Relaxed surfaces of Nb3N2P2 (P-6m2)

Miller indices refer to the conventional cell with roughly a = 3.1 Å, c = 11.0 Å. A slab's termination, or an adsorbate's site, needn't be the most stable one. Unless it was free, the lattice is the bulk crystal's, which may come from another functional.

A (0001) slab (2 N, 3 Nb and 2 P atoms), relaxed in RPBE:
7
Lattice="3.1493 0 0 -1.5747 2.7274 0 0 0 23.5048" pbc="T T F"
P 0 1.818 7.345
Nb 1.575 0.909 9.06
N 0 1.818 10.443
Nb 0 0 11.752
N 0 1.818 13.062
Nb 1.575 0.909 14.445
P 0 1.818 16.16

A (0001) slab with CO added as an adsorbate (1 C, 8 N, 12 Nb, 1 O and 8 P atoms), relaxed in RPBE with the first 16 atoms held:
30
Lattice="6.2986 0 0 -3.1493 5.4548 0 0 0 23.5048" pbc="T T F"
P 0 1.818 6.095
P 3.149 1.818 6.095
P -1.575 4.546 6.095
P 1.575 4.546 6.095
Nb 1.575 0.909 7.81
Nb 4.724 0.909 7.81
Nb 0 3.637 7.81
Nb 3.149 3.637 7.81
N 0 1.818 9.193
N 3.149 1.818 9.193
N -1.575 4.546 9.193
N 1.575 4.546 9.193
Nb 0 0 10.502
Nb 3.149 0 10.502
Nb -1.575 2.727 10.502
Nb 1.575 2.727 10.502
N 0.013 1.845 11.831
N 3.146 1.816 11.822
N -1.545 4.543 11.831
N 1.554 4.534 11.851
Nb 1.569 0.906 13.174
Nb 4.785 0.857 13.233
Nb 3.135 3.716 13.233
Nb 0.08 3.683 13.3
P 3.227 1.863 14.756
P -0.021 1.795 15.012
P -1.605 4.54 15.012
P 1.615 4.569 15.06
C 1.478 0.853 15.418
O 2.504 1.446 16.22

A (0001) slab with CO added as an adsorbate (1 C, 8 N, 12 Nb, 1 O and 8 P atoms), relaxed in RPBE with the first 16 atoms held:
30
Lattice="6.2986 0 0 -3.1493 5.4548 0 0 0 23.5048" pbc="T T F"
P 0 1.818 6.095
P 3.149 1.818 6.095
P -1.575 4.546 6.095
P 1.575 4.546 6.095
Nb 1.575 0.909 7.81
Nb 4.724 0.909 7.81
Nb 0 3.637 7.81
Nb 3.149 3.637 7.81
N 0 1.818 9.193
N 3.149 1.818 9.193
N -1.575 4.546 9.193
N 1.575 4.546 9.193
Nb 0 0 10.502
Nb 3.149 0 10.502
Nb -1.575 2.727 10.502
Nb 1.575 2.727 10.502
N -0.053 1.82 11.816
N 3.202 1.82 11.816
N -1.575 4.498 11.806
N 1.575 4.601 11.835
Nb 1.575 0.893 13.018
Nb 0.022 3.667 13.185
Nb 3.127 3.667 13.185
Nb 4.724 0.857 13.373
P 0.157 1.847 14.867
P 2.992 1.847 14.867
P -1.575 4.608 14.882
P 1.575 4.493 15.04
C 1.575 1.888 16.224
O 1.575 1.801 17.405

A (0001) slab with CO added as an adsorbate (1 C, 8 N, 12 Nb, 1 O and 8 P atoms), relaxed in RPBE with the first 16 atoms held:
30
Lattice="6.2986 0 0 -3.1493 5.4548 0 0 0 23.5048" pbc="T T F"
P 0 1.818 6.095
P 3.149 1.818 6.095
P -1.575 4.546 6.095
P 1.575 4.546 6.095
Nb 1.575 0.909 7.81
Nb 4.724 0.909 7.81
Nb 0 3.637 7.81
Nb 3.149 3.637 7.81
N 0 1.818 9.193
N 3.149 1.818 9.193
N -1.575 4.546 9.193
N 1.575 4.546 9.193
Nb 0 0 10.502
Nb 3.149 0 10.502
Nb -1.575 2.727 10.502
Nb 1.575 2.727 10.502
N -0.001 1.818 11.823
N 3.149 1.817 11.821
N -1.573 4.546 11.822
N 1.573 4.546 11.821
Nb 1.655 0.863 13.195
Nb 4.646 0.863 13.191
Nb 3.15 3.638 13.174
Nb 0.001 3.726 13.193
P 0.001 1.818 14.77
P 3.152 1.821 14.966
P -1.572 4.545 14.968
P 1.575 4.547 14.967
C -0.014 1.812 16.479
O -0.017 1.808 17.636
